Relaxed structures: I-42d CuAlTe2(001) on Pm-3m BaSnO3(100)

1 cell of CuAlTe2(001) on 2 of BaSnO3(100), with [100] along [011]; the film is strained by −3.1% and −3.1% in the plane and +3.9% along its normal. The learned potential PET-MAD placed the film on the substrate, for up to three pairs of terminations. DFT then relaxed up to 6 Å on each side of the interface, with the rest of the substrate held and the rest of the film rigid, and the same atoms of each slab alone.

The interface (7 Al, 10 Ba, 7 Cu, 30 O, 10 Sn and 14 Te atoms), relaxed in r2SCAN+rVV10:
78
Lattice="4.1233 4.1233 0 -4.1233 4.1233 0 0 0 57.6" pbc="T T F"
O -0.001 2.059 7.007
Sn 2.06 2.06 7.026
O -2.059 4.122 7.007
O 2.064 4.122 7.007
O -0.001 6.182 7.007
Sn 2.06 6.184 7.026
Ba -0.002 4.12 8.998
Ba -0.002 8.243 8.998
O -2.062 6.184 9.052
O 2.062 6.184 9.052
O 0.001 2.061 11.108
O -2.059 4.122 11.109
O 2.064 4.122 11.109
Sn -2.061 6.183 11.114
O 0.001 6.184 11.108
Sn 2.062 6.183 11.114
Ba 0 0 13.168
O -2.062 2.062 13.168
O 2.062 2.062 13.168
Ba 0 4.123 13.168
Sn -2.062 2.062 15.23
O 0 2.062 15.23
Sn 2.062 2.062 15.23
O -2.062 4.123 15.23
O 2.062 4.123 15.23
O 0 6.185 15.23
Ba 0 0 17.291
O -2.062 2.062 17.291
O 2.062 2.062 17.291
Ba 0 4.123 17.291
Sn -2.062 2.062 19.353
O 0 2.062 19.353
Sn 2.062 2.062 19.353
O -2.062 4.123 19.353
O 2.062 4.123 19.353
O 0 6.185 19.353
O -2.062 2.064 21.42
Ba 0 4.122 21.398
O -2.061 6.18 21.404
Ba 0 8.245 21.397
O 0.006 2.052 23.468
O -2.057 4.127 23.481
O 2.056 4.113 23.464
Sn -2.062 6.181 23.463
O -0.007 6.186 23.469
Sn 2.061 6.182 23.499
Ba 0.004 4.113 25.448
Ba 4.114 4.117 25.445
O 2.065 2.083 25.517
O 2.062 6.17 25.519
Te -2.089 6.016 28.067
Cu 1.866 3.245 30.18
Al -2.236 4.874 30.326
Te 3.88 4.017 31.589
Te -0.105 4.054 31.599
Cu -0.25 6.097 33.136
Al -0.286 1.975 33.169
Te 1.84 1.955 34.708
Te 1.75 6.16 34.705
Cu -2.327 4.057 36.262
Al 1.796 4.059 36.258
Te -0.306 4.017 37.813
Te 3.896 4.108 37.816
Cu -0.267 2.002 39.367
Al -0.266 6.123 39.366
Te 1.75 2.037 40.918
Te 1.84 6.079 40.921
Al -2.328 4.059 42.471
Cu 1.796 4.057 42.475
Te 3.817 4.017 44.026
Te -0.227 4.108 44.029
Al -0.254 1.975 45.568
Cu -0.275 6.142 45.605
Te 1.788 6.279 47.13
Te 1.818 1.968 47.163
Al 1.146 4.124 48.454
Cu -1.48 4.074 48.602
Te -0.041 4.327 50.587

The strained slab of I-42d CuAlTe2(001) alone (7 Al, 7 Cu and 14 Te atoms), relaxed in r2SCAN+rVV10:
28
Lattice="4.1233 4.1233 0 -4.1233 4.1233 0 0 0 35.84" pbc="T T F"
Te -1.995 5.934 6.702
Cu 1.763 3.239 8.69
Al -2.28 4.722 8.811
Te 3.812 4.037 10.112
Te -0.144 4.063 10.169
Al -0.291 1.973 11.725
Cu -0.256 6.134 11.682
Te 1.834 1.955 13.258
Te 1.744 6.16 13.255
Cu -2.333 4.057 14.812
Al 1.79 4.058 14.808
Te -0.312 4.016 16.363
Te 3.891 4.107 16.366
Cu -0.272 2.002 17.917
Al -0.272 6.123 17.916
Te 1.744 2.037 19.468
Te 1.834 6.078 19.471
Al -2.333 4.058 21.021
Cu 1.79 4.057 21.025
Te 3.811 4.016 22.576
Te -0.233 4.107 22.579
Al -0.26 1.974 24.118
Cu -0.281 6.141 24.155
Te 1.812 1.968 25.713
Te 1.782 6.278 25.68
Al 1.14 4.124 27.004
Cu -1.486 4.074 27.151
Te -0.047 4.327 29.137

The interface (7 Al, 10 Ba, 7 Cu, 30 O, 10 Sn and 14 Te atoms), relaxed in r2SCAN+rVV10:
78
Lattice="4.1233 4.1233 0 -4.1233 4.1233 0 0 0 57.6" pbc="T T F"
O 2.059 2.06 6.962
O 2.059 6.183 6.962
Ba -4.122 4.122 7.086
Ba 0.001 4.122 7.086
O 0 2.06 9.022
O -2.061 4.122 9.022
O 2.062 4.122 9.022
Sn -2.063 6.183 9.001
O 0 6.183 9.022
Sn 2.061 6.183 9.001
O -2.063 2.062 11.072
O 2.061 2.062 11.072
Ba -0.003 4.12 11.1
Ba 4.121 4.12 11.1
Sn -2.062 2.062 13.135
O 0 2.062 13.135
Sn 2.062 2.062 13.135
O -2.062 4.123 13.135
O 2.062 4.123 13.135
O 0 6.185 13.135
Ba 0 0 15.196
O -2.062 2.062 15.196
O 2.062 2.062 15.196
Ba 0 4.123 15.196
Sn -2.062 2.062 17.258
O 0 2.062 17.258
Sn 2.062 2.062 17.258
O -2.062 4.123 17.258
O 2.062 4.123 17.258
O 0 6.185 17.258
Ba 0 0 19.32
O -2.062 2.062 19.32
O 2.062 2.062 19.32
Ba 0 4.123 19.32
Sn -2.059 2.063 21.369
O 0.002 2.067 21.374
Sn 2.061 2.062 21.379
O -2.065 4.125 21.38
O 2.067 4.123 21.384
O 0 6.181 21.393
O -2.04 2.068 23.421
O 2.047 2.059 23.454
Ba 0 4.128 23.475
Ba 0 8.243 23.474
Sn -2.044 2.062 25.433
O 0.019 6.187 25.437
O -0.009 2.064 25.507
Sn 2.036 2.061 25.487
O -2.065 4.117 25.479
O 2.067 4.132 25.46
Te -0.596 6.365 28.214
Cu 2.837 3.612 30.184
Al -1.192 5.165 30.321
Te -3.341 4.416 31.595
Te 0.942 4.441 31.659
Al 0.811 2.349 33.209
Cu 0.849 6.515 33.166
Te -1.277 2.423 34.74
Te -1.187 6.465 34.742
Cu -1.23 4.443 36.296
Al 2.893 4.445 36.293
Te 0.79 4.403 37.847
Te -3.253 4.494 37.85
Cu 0.83 2.388 39.402
Al 0.83 6.509 39.4
Te -1.187 2.341 40.955
Te -1.277 6.546 40.953
Al -1.231 4.445 42.506
Cu 2.893 4.443 42.509
Te -3.333 4.403 44.06
Te 0.87 4.494 44.063
Al 0.843 2.361 45.603
Cu 0.822 6.528 45.64
Te -1.239 2.541 47.164
Te -1.209 6.478 47.198
Al 2.243 4.51 48.488
Cu -0.384 4.46 48.636
Te 1.055 4.713 50.621
